Relaxed structures: Pm-3m SrTiO3(100) on I4/mmm Sr3Ti2O7(001)

1 cell of SrTiO3(100) on 1 of Sr3Ti2O7(001), with [001] along [010]; the film is strained by −0.1% and −0.1% in the plane and +0.3% along its normal. The learned potential PET-MAD placed the film on the substrate, for up to three pairs of terminations. DFT then relaxed up to 6 Å on each side of the interface, with the rest of the substrate held and the rest of the film rigid, and the same atoms of each slab alone.

The interface (29 O, 11 Sr and 9 Ti atoms), relaxed in r2SCAN+rVV10:
49
Lattice="3.896 0 0 0 3.896 0 0 0 51.2" pbc="T T F"
O 3.892 3.893 6.87
Sr 1.956 1.951 7.07
Ti 0.005 0.002 8.779
O 3.895 1.946 8.819
O 1.947 3.894 8.818
Sr 1.953 1.949 10.801
O 3.894 3.894 10.786
O 1.948 0 12.726
O 0 1.948 12.726
Ti 0 0 12.755
Sr 1.948 1.948 14.524
O 0 0 14.712
O 1.948 1.948 16.999
Sr 0 0 17.187
O 1.948 0 18.985
O 0 1.948 18.985
Ti 1.948 1.948 18.956
O 1.945 1.952 20.932
Sr 0.005 3.893 20.959
O 1.939 0.009 22.88
Ti 1.968 1.936 22.876
O 3.887 1.958 22.881
O 1.94 1.953 24.829
Sr 0.01 3.895 24.834
O 1.938 0.002 26.777
Ti 1.964 1.953 26.776
O 3.886 1.95 26.777
Sr 0.007 0.005 28.726
O 1.941 1.95 28.725
O 1.939 0.002 30.673
O 3.888 1.95 30.673
Ti 1.959 1.952 30.674
Sr 3.895 0.004 32.621
O 1.947 1.952 32.621
O 1.947 0.004 34.578
Ti 1.947 1.952 34.578
O 3.895 1.952 34.578
Sr 3.895 0.004 36.535
O 1.947 1.952 36.535
O 1.947 0.004 38.491
Ti 1.947 1.952 38.491
O 3.895 1.952 38.491
Sr 3.896 0.005 40.386
O 1.947 1.95 40.428
O 1.946 0.002 42.395
O 3.895 1.949 42.394
Ti 1.942 1.95 42.439
Sr 3.893 0.003 44.136
O 1.946 1.949 44.342

The strained slab of Pm-3m SrTiO3(100) alone (15 O, 5 Sr and 5 Ti atoms), relaxed in r2SCAN+rVV10:
25
Lattice="3.896 0 0 0 3.896 0 0 0 30.72" pbc="T T F"
O 0.037 1.92 6.593
O 1.98 3.861 6.593
Ti 1.906 2.001 6.671
Sr 3.889 0.021 8.405
O 1.956 1.941 8.513
O 1.935 0.001 10.473
O 3.885 1.95 10.473
Ti 1.973 1.96 10.484
Sr 0.002 0.004 12.414
O 1.95 1.952 12.414
O 1.95 0.004 14.371
O 0.002 1.952 14.371
Ti 1.95 1.952 14.371
Sr 0.002 0.004 16.328
O 1.95 1.952 16.328
O 1.95 0.004 18.284
O 0.002 1.952 18.284
Ti 1.95 1.952 18.284
Sr 0.003 0.005 20.179
O 1.95 1.95 20.22
O 1.949 0.002 22.188
O 0.003 1.949 22.187
Ti 1.945 1.95 22.232
Sr 0.001 0.003 23.928
O 1.95 1.949 24.135

The interface (29 O, 11 Sr and 9 Ti atoms), relaxed in r2SCAN+rVV10:
49
Lattice="3.896 0 0 0 3.896 0 0 0 51.2" pbc="T T F"
O 3.892 3.893 6.681
Sr 1.956 1.951 6.882
Ti 0.005 0.002 8.591
O 3.895 1.946 8.63
O 1.947 3.894 8.63
Sr 1.953 1.949 10.613
O 3.894 3.894 10.598
O 1.948 0 12.538
O 0 1.948 12.538
Ti 0 0 12.567
Sr 1.948 1.948 14.335
O 0 0 14.524
O 1.948 1.948 16.811
Sr 0 0 16.999
O 1.948 0 18.797
O 0 1.948 18.797
Ti 1.948 1.948 18.767
Sr 0.001 0.002 20.743
O 1.949 1.948 20.742
O 1.95 0.002 22.69
Ti 1.951 1.948 22.721
O 0.001 1.95 22.69
Sr 0.002 0.001 24.481
O 1.95 1.95 24.671
O 0.004 0.002 26.948
Sr 1.954 1.95 27.146
Ti 0.007 0.002 28.896
O 1.952 0.003 28.929
O 0.004 1.951 28.929
O 0.005 0.003 30.876
Sr 1.953 1.949 30.907
Ti 0.005 0.002 32.822
O 1.953 0.002 32.822
O 0.005 1.95 32.822
O 0.005 0.002 34.779
Sr 1.953 1.95 34.779
Ti 0.005 0.002 36.736
O 1.953 0.002 36.736
O 0.005 1.95 36.736
O 0.005 0.002 38.693
Sr 1.953 1.95 38.693
Ti 3.86 0.013 40.617
O 0.033 1.943 40.633
O 1.976 3.889 40.635
O 0.024 3.888 42.586
Sr 1.931 1.968 42.685
Ti 3.849 0.052 44.428
O 0.047 1.912 44.521
O 2.002 3.865 44.52

The strained slab of Pm-3m SrTiO3(100) alone (15 O, 5 Sr and 5 Ti atoms), relaxed in r2SCAN+rVV10:
25
Lattice="3.896 0 0 0 3.896 0 0 0 30.72" pbc="T T F"
O 0.009 0.001 6.58
Sr 1.955 1.949 6.79
Ti 0.006 0.001 8.488
O 1.957 0.001 8.531
O 0.009 1.949 8.531
O 0.009 0.001 10.493
Sr 1.956 1.949 10.538
Ti 0.009 0.001 12.437
O 1.957 0.001 12.437
O 0.009 1.949 12.437
O 0.009 0.001 14.393
Sr 1.957 1.949 14.393
Ti 0.009 0.001 16.35
O 1.957 0.001 16.35
O 0.009 1.949 16.35
O 0.009 0.001 18.307
Sr 1.957 1.949 18.307
Ti 3.864 0.012 20.231
O 0.036 1.942 20.247
O 1.98 3.888 20.249
O 0.027 3.887 22.2
Sr 1.934 1.967 22.299
Ti 3.852 0.051 24.042
O 0.051 1.911 24.135
O 2.006 3.864 24.134
